Relaxed crystal structures

Li2Mg2O3 (R-3m), relaxed in r2SCAN:
{"group": "R-3m", "cell": {"a": 3.036, "c": 45.345}, "sites": [["O", "3a", 0, 0, 0], ["O", "6c", 0, 0, 0.3863], ["O", "6c", 0, 0, 0.2273], ["O", "3b", 0, 0, 0.5], ["Mg", "6c", 0, 0, 0.3068], ["Mg", "6c", 0, 0, 0.0795], ["Li", "6c", 0, 0, 0.4548], ["Li", "6c", 0, 0, 0.1819]]}

Li3LuO3 (P21/m), relaxed in r2SCAN:
{"group": "P2_1/m", "cell": {"a": 5.474, "b": 3.256, "c": 8.112, "beta": 102.52}, "sites": [["Lu", "2e", 0.6487, 0.75, 0.1705], ["Li", "2e", 0.124, 0.25, 0.149], ["Li", "2e", 0.9206, 0.25, 0.4173], ["Li", "2e", 0.3666, 0.75, 0.4128], ["O", "2e", 0.739, 0.25, 0.0057], ["O", "2e", 0.5397, 0.25, 0.3322], ["O", "2e", 0.0191, 0.75, 0.3333]]}

Li4OBrCl (P4/nmm), relaxed in r2SCAN:
{"group": "P4/nmm", "origin": 2, "cell": {"a": 3.862, "c": 13.289}, "sites": [["O", "2c", 0.25, 0.25, 0.2373], ["Li", "4f", 0.75, 0.25, 0.2374], ["Li", "2c", 0.25, 0.25, 0.0953], ["Li", "2c", 0.25, 0.25, 0.3806], ["Cl", "2c", 0.25, 0.25, 0.9073], ["Br", "2c", 0.25, 0.25, 0.6031]]}

Li2Be2O3 (P43212), relaxed in r2SCAN:
{"group": "P4_32_12", "cell": {"a": 5.151, "c": 7.904}, "sites": [["Li", "8b", 0.755, 0.4627, 0.1041], ["Be", "8b", 0.7688, 0.9472, 0.1148], ["O", "8b", 0.0259, 0.7416, 0.0861], ["O", "4a", 0.3332, 0.3332, 0]]}

NaLi2BO3 (Pmmn), relaxed in r2SCAN:
{"group": "Pmmn", "origin": 2, "cell": {"a": 7.966, "b": 3.381, "c": 4.915}, "sites": [["B", "2a", 0.25, 0.25, 0.8363], ["O", "2a", 0.25, 0.25, 0.113], ["O", "4f", 0.4004, 0.25, 0.69], ["Li", "4f", 0.4762, 0.25, 0.2622], ["Na", "2b", 0.25, 0.75, 0.4104]]}

NaLi2BO3 (P21/m), relaxed in r2SCAN:
{"group": "P2_1/m", "cell": {"a": 7.989, "b": 3.31, "c": 5.084, "beta": 86.09}, "sites": [["B", "2e", 0.2537, 0.25, 0.8594], ["O", "2e", 0.2648, 0.25, 0.1261], ["O", "2e", 0.3896, 0.25, 0.6789], ["O", "2e", 0.0904, 0.25, 0.765], ["Li", "2e", 0.4768, 0.25, 0.29], ["Li", "2e", 0.0253, 0.25, 0.1585], ["Na", "2e", 0.2189, 0.75, 0.4336]]}

Li8ZnBe7O12 (P1), relaxed in r2SCAN:
{"group": "P1", "cell": {"a": 5.248, "b": 5.258, "c": 8, "alpha": 89.95, "beta": 89.88, "gamma": 89.51}, "sites": [["Zn", "1a", 0.7716, 0.9798, 0.1217], ["Be", "1a", 0.231, 0.0502, 0.6109], ["Be", "1a", 0.5546, 0.2611, 0.8581], ["Be", "1a", 0.439, 0.7258, 0.368], ["Be", "1a", 0.7318, 0.4492, 0.6356], ["Be", "1a", 0.2756, 0.5368, 0.1336], ["Be", "1a", 0.9492, 0.76, 0.8727], ["Be", "1a", 0.055, 0.2457, 0.3926], ["Li", "1a", 0.7605, 0.4864, 0.1013], ["Li", "1a", 0.2522, 0.5298, 0.6074], ["Li", "1a", 0.0372, 0.2487, 0.8498], ["Li", "1a", 0.9632, 0.719, 0.3714], ["Li", "1a", 0.7451, 0.9738, 0.6377], ["Li", "1a", 0.2668, 0.0123, 0.1456], ["Li", "1a", 0.4618, 0.755, 0.8824], ["Li", "1a", 0.5222, 0.2568, 0.4011], ["O", "1a", 0.0495, 0.725, 0.0676], ["O", "1a", 0.9798, 0.2655, 0.591], ["O", "1a", 0.7553, 0.5165, 0.836], ["O", "1a", 0.2408, 0.4786, 0.3423], ["O", "1a", 0.4721, 0.2417, 0.6583], ["O", "1a", 0.5159, 0.7347, 0.17], ["O", "1a", 0.7425, 0.0136, 0.8826], ["O", "1a", 0.249, 0.9784, 0.4083], ["O", "1a", 0.3431, 0.3079, 0.0031], ["O", "1a", 0.6568, 0.6724, 0.5064], ["O", "1a", 0.1668, 0.8256, 0.7382], ["O", "1a", 0.8226, 0.237, 0.2717]]}

Li9Mg6AlO12 (P2/m), relaxed in r2SCAN:
{"group": "P2/m", "cell": {"a": 5.214, "b": 3.018, "c": 15.065, "beta": 95.91}, "sites": [["Al", "1a", 0, 0, 0], ["Li", "1e", 0.5, 0.5, 0], ["Mg", "1f", 0, 0.5, 0.5], ["Mg", "1g", 0.5, 0, 0.5], ["Mg", "2m", 0.4018, 0, 0.1519], ["Mg", "2n", 0.893, 0.5, 0.1563], ["Li", "2m", 0.7677, 0, 0.2819], ["Li", "2n", 0.2688, 0.5, 0.2815], ["Li", "2m", 0.1299, 0, 0.3723], ["Li", "2n", 0.6284, 0.5, 0.3729], ["O", "2m", 0.7295, 0, 0.0764], ["O", "2n", 0.18, 0.5, 0.0722], ["O", "2m", 0.0905, 0, 0.2364], ["O", "2n", 0.585, 0.5, 0.2334], ["O", "2m", 0.809, 0, 0.4189], ["O", "2n", 0.3095, 0.5, 0.4197]]}
